Relaxed structures: P42/mnm IrO2(110) on C2/m Lu2Si2O7(110)

4 cells of IrO2(110) on 3 of Lu2Si2O7(110), with [1-11] along [1-12]; the film is strained by +0.8% and −4.4% in the plane and +0.7% along its normal. The learned potential PET-MAD placed the film on the substrate, for up to three pairs of terminations. DFT then relaxed up to 6 Å on each side of the interface, with the rest of the substrate held and the rest of the film rigid, and the same atoms of each slab alone.

The interface (32 Ir, 24 Lu, 148 O and 24 Si atoms), relaxed in r2SCAN+rVV10:
228
Lattice="3.995 5.4596 0 -10.1031 5.4596 0 0 0 48" pbc="T T F"
O -0.392 2.679 7.457
O -5.796 8.139 7.457
O -1.096 8.139 7.457
O -7.346 5.825 7.713
O -2.647 5.825 7.713
O 2.053 5.825 7.713
Lu -3.597 3.997 8.114
Lu 1.102 3.997 8.114
Lu -4.301 9.456 8.114
Si -1.235 1.651 8.371
Si -6.639 7.111 8.371
Si -1.94 7.111 8.371
O -2.353 2.632 9.133
O -7.756 8.091 9.133
O -3.057 8.091 9.133
O -0.278 1.124 9.622
O -5.681 6.584 9.622
O -0.982 6.584 9.622
O -4.287 4.348 10.063
O 0.413 4.348 10.063
O -4.991 9.807 10.063
Si -9.863 5.544 10.756
Si -5.164 5.544 10.756
Si -0.464 5.544 10.756
Lu -2.841 2.991 11.223
Lu 1.858 2.991 11.223
Lu -3.546 8.451 11.223
O -6.406 4.867 11.549
O -1.707 4.867 11.549
O 2.993 4.867 11.549
O -8.955 6.459 11.752
O -4.256 6.459 11.752
O 0.444 6.459 11.752
O -1.418 2.264 12.833
O -6.822 7.723 12.833
O -2.123 7.723 12.833
O -3.983 3.923 12.852
O 0.716 3.923 12.852
O -4.687 9.383 12.852
Lu -7.517 5.715 13.27
Lu -2.817 5.715 13.27
Lu 1.882 5.715 13.27
Si -5.191 3.274 13.718
Si -0.491 3.274 13.718
Si -5.895 8.733 13.718
O -6.118 4.406 14.44
O -1.418 4.406 14.44
O -6.822 9.866 14.44
O 0.237 2.402 14.88
O -5.167 7.862 14.88
O -0.468 7.862 14.88
O -8.211 5.858 15.32
O -3.512 5.858 15.32
O 1.187 5.858 15.32
Si 0.964 1.531 16.042
Si -4.439 6.991 16.042
Si 0.26 6.991 16.042
Lu -6.812 4.549 16.49
Lu -2.113 4.549 16.49
Lu 2.586 4.549 16.49
O -0.243 0.881 16.908
O -2.808 2.541 16.927
O -5.647 6.341 16.908
O -0.948 6.341 16.908
O -8.211 8.001 16.927
O -3.512 8.001 16.927
O -5.413 3.792 18.074
O -0.714 3.792 18.074
O -7.978 5.452 18.093
O -3.279 5.452 18.093
O 1.421 5.452 18.093
O -6.118 9.252 18.074
Lu -1.409 1.784 18.511
Lu -6.812 7.244 18.511
Lu -2.113 7.244 18.511
Si -4.486 4.802 18.959
Si 0.213 4.802 18.959
Si -5.191 10.262 18.959
O -0.01 0.475 19.681
O -5.413 5.935 19.681
O -0.714 5.935 19.681
O -3.758 3.931 20.121
O 0.941 3.931 20.121
O -4.463 9.391 20.121
O -2.103 1.927 20.561
O -7.507 7.387 20.561
O -2.808 7.387 20.561
Si -3.031 3.06 21.283
Si 1.669 3.06 21.283
Si -3.735 8.519 21.283
Lu -0.704 0.618 21.731
Lu -6.108 6.078 21.731
Lu -1.409 6.078 21.731
O -4.238 2.41 22.149
O 0.461 2.41 22.149
O -4.942 7.87 22.149
O -6.803 4.07 22.168
O -2.103 4.07 22.168
O 2.596 4.07 22.168
O -9.247 5.283 22.962
O -1.837 1.512 23.357
O -4.814 5.314 23.416
O -0.011 5.369 23.419
O -7.178 6.929 23.457
O -2.663 6.919 23.597
Lu -0.658 3.295 23.717
Lu -6.004 8.834 23.661
Lu -5.778 3.455 23.972
Si -8.381 6.048 24.12
Si 0.819 6.554 24.164
Si -3.883 6.201 24.423
O -4.054 2.36 24.676
O 0.741 1.701 24.838
O -7.786 4.699 24.952
O -4.851 7.331 25.176
O -6.416 9.937 25.426
O -3.24 5.056 25.475
O 1.428 6.088 25.657
O -0.903 3.628 25.831
O -5.976 3.763 26.285
Si 2.566 5.189 26.378
Si -1.933 4.75 26.46
Si -7.294 4.696 26.72
O -7.439 6.346 26.683
Lu 0.613 2.259 26.822
Lu -4.293 2.515 26.753
O -1.267 6.133 26.785
Lu -6.149 8.04 26.793
O 2.019 3.781 26.895
O -0.75 0.716 27.544
O -4.596 9.326 27.52
O -2.625 3.815 27.677
O -6.516 4.988 28.512
O 0.506 5.013 28.622
O -8.113 7.707 28.607
O -1.031 7.75 28.69
O -5.509 7.206 29.344
Ir -5.197 9.158 29.613
Ir -0.713 0.901 29.661
O -2.51 1.729 29.661
O -0.443 2.85 29.652
Ir -2.256 3.672 29.693
O 3.047 4.439 29.672
Ir -5.741 3.677 29.819
Ir 1.301 3.664 29.795
O -4.034 4.494 29.778
O -8.995 5.609 29.814
O -1.95 5.577 29.836
Ir -7.263 6.396 29.763
Ir -3.741 6.406 29.777
Ir -0.228 6.363 29.826
O -3.444 8.315 29.754
O 0.561 5.023 31.02
O -6.467 5.077 30.994
O -8 7.757 30.998
O -0.973 7.771 31.037
O -5.355 9.063 31.629
O -0.705 0.93 31.653
O -2.195 3.641 31.682
O -3.783 6.368 31.705
Ir -1.458 2.283 32.916
O 0.269 3.089 32.928
O -4.715 4.212 32.949
O 2.332 4.21 32.94
Ir -6.512 5.022 32.938
Ir -2.98 5.006 32.923
O -8.312 5.813 32.917
O -1.257 5.822 32.94
O -6.247 6.943 32.945
Ir -8.038 7.741 32.935
Ir -4.526 7.753 32.912
O -2.792 8.555 32.917
Ir -6.048 10.47 32.895
Ir 0.539 5.017 32.951
O 0.808 6.944 32.952
Ir -0.992 7.75 32.955
O -0.699 0.918 34.159
O -2.226 3.648 34.159
O -3.753 6.378 34.159
O -5.28 9.108 34.159
O -6.511 5.016 34.895
O 0.538 5.016 34.895
O -8.038 7.745 34.895
O -0.989 7.745 34.895
Ir -0.698 0.922 36.129
O -0.426 2.843 36.108
Ir -5.75 3.649 36.125
Ir 1.299 3.649 36.125
Ir -2.224 3.652 36.129
O -9.002 5.573 36.108
O -1.953 5.573 36.108
Ir -7.277 6.379 36.125
Ir -3.752 6.382 36.129
Ir -0.228 6.379 36.125
O -3.48 8.303 36.108
Ir -5.279 9.112 36.129
O -2.5 1.726 36.158
O -4.027 4.456 36.158
O 3.022 4.456 36.158
O -5.554 7.186 36.158
O -6.554 4.994 37.334
O 0.495 4.994 37.334
O -8.081 7.723 37.334
O -1.032 7.723 37.334
O -0.661 0.95 38.084
O -2.188 3.68 38.084
O -3.715 6.41 38.084
O -5.242 9.139 38.084
Ir -6.473 5.045 39.257
Ir 0.576 5.046 39.257
Ir -8 7.775 39.257
Ir -0.951 7.775 39.257
Ir -1.423 2.316 39.351
O 0.313 3.124 39.406
O -4.681 4.235 39.356
O 2.368 4.235 39.356
Ir -2.95 5.046 39.351
O -8.263 5.854 39.406
O -1.214 5.854 39.406
O -6.208 6.965 39.356
O 0.841 6.965 39.356
Ir -4.477 7.776 39.351
O -2.741 8.584 39.406
Ir -6.004 10.506 39.351
O -0.678 0.94 40.514
O -2.205 3.67 40.514
O -3.732 6.4 40.514
O -5.259 9.13 40.514

The strained slab of P42/mnm IrO2(110) alone (32 Ir and 64 O atoms), relaxed in r2SCAN+rVV10:
96
Lattice="3.995 5.4596 0 -10.1031 5.4596 0 0 0 25.6" pbc="T T F"
O -6.495 5.044 6.796
O 0.554 5.045 6.796
O -8.022 7.774 6.796
O -0.973 7.774 6.796
O -2.462 1.761 7.947
O -3.989 4.491 7.947
O 3.06 4.491 7.947
O -5.516 7.221 7.947
O -0.402 2.88 7.99
Ir -5.72 3.687 7.977
Ir 1.329 3.686 7.977
O -8.977 5.609 7.99
O -1.929 5.61 7.99
Ir -7.247 6.416 7.977
Ir -0.198 6.416 7.977
O -3.455 8.339 7.99
Ir -0.666 0.957 8.066
Ir -2.193 3.687 8.066
Ir -3.72 6.417 8.066
Ir -5.247 9.146 8.066
O -6.495 5.045 9.227
O 0.554 5.046 9.227
O -8.022 7.776 9.227
O -0.973 7.775 9.227
O -0.78 0.892 9.983
O -2.307 3.622 9.983
O -3.834 6.352 9.983
O -5.361 9.082 9.983
Ir -1.481 2.291 11.204
O 0.248 3.095 11.166
O -4.737 4.215 11.214
O 2.312 4.215 11.214
Ir -6.529 5.021 11.185
Ir -3.008 5.021 11.204
Ir 0.52 5.022 11.185
O -8.328 5.824 11.166
O -1.279 5.825 11.166
O -6.264 6.944 11.214
O 0.785 6.945 11.214
Ir -8.056 7.751 11.185
Ir -4.535 7.751 11.204
Ir -1.007 7.751 11.185
O -2.806 8.554 11.166
Ir -6.062 10.481 11.204
O -0.713 0.928 12.431
O -2.24 3.658 12.431
O -3.767 6.388 12.431
O -5.294 9.117 12.431
O -6.526 5.025 13.167
O 0.523 5.025 13.167
O -8.053 7.755 13.167
O -1.004 7.755 13.167
Ir -0.712 0.932 14.401
O -2.515 1.736 14.43
O -0.44 2.853 14.38
Ir -5.765 3.659 14.397
Ir -2.239 3.662 14.401
Ir 1.284 3.659 14.397
O -4.042 4.466 14.43
O 3.007 4.466 14.43
O -9.016 5.583 14.38
O -1.967 5.583 14.38
Ir -7.292 6.388 14.397
Ir -3.766 6.391 14.401
Ir -0.243 6.388 14.397
O -5.569 7.196 14.43
O -3.494 8.313 14.38
Ir -5.293 9.121 14.401
O -6.569 5.003 15.606
O 0.48 5.003 15.606
O -8.096 7.733 15.606
O -1.047 7.733 15.606
O -0.676 0.96 16.356
O -2.203 3.689 16.356
O -3.73 6.419 16.356
O -5.257 9.149 16.356
Ir -6.487 5.055 17.529
Ir 0.562 5.055 17.529
Ir -8.014 7.785 17.529
Ir -0.965 7.785 17.529
Ir -1.438 2.326 17.623
O -4.696 4.245 17.628
O 2.353 4.245 17.628
Ir -2.965 5.056 17.623
O -6.223 6.974 17.628
O 0.826 6.974 17.628
Ir -4.492 7.785 17.623
Ir -6.019 10.515 17.623
O 0.298 3.134 17.677
O -8.277 5.863 17.677
O -1.228 5.863 17.677
O -2.755 8.593 17.677
O -0.693 0.95 18.786
O -2.22 3.68 18.786
O -3.747 6.41 18.786
O -5.274 9.139 18.786
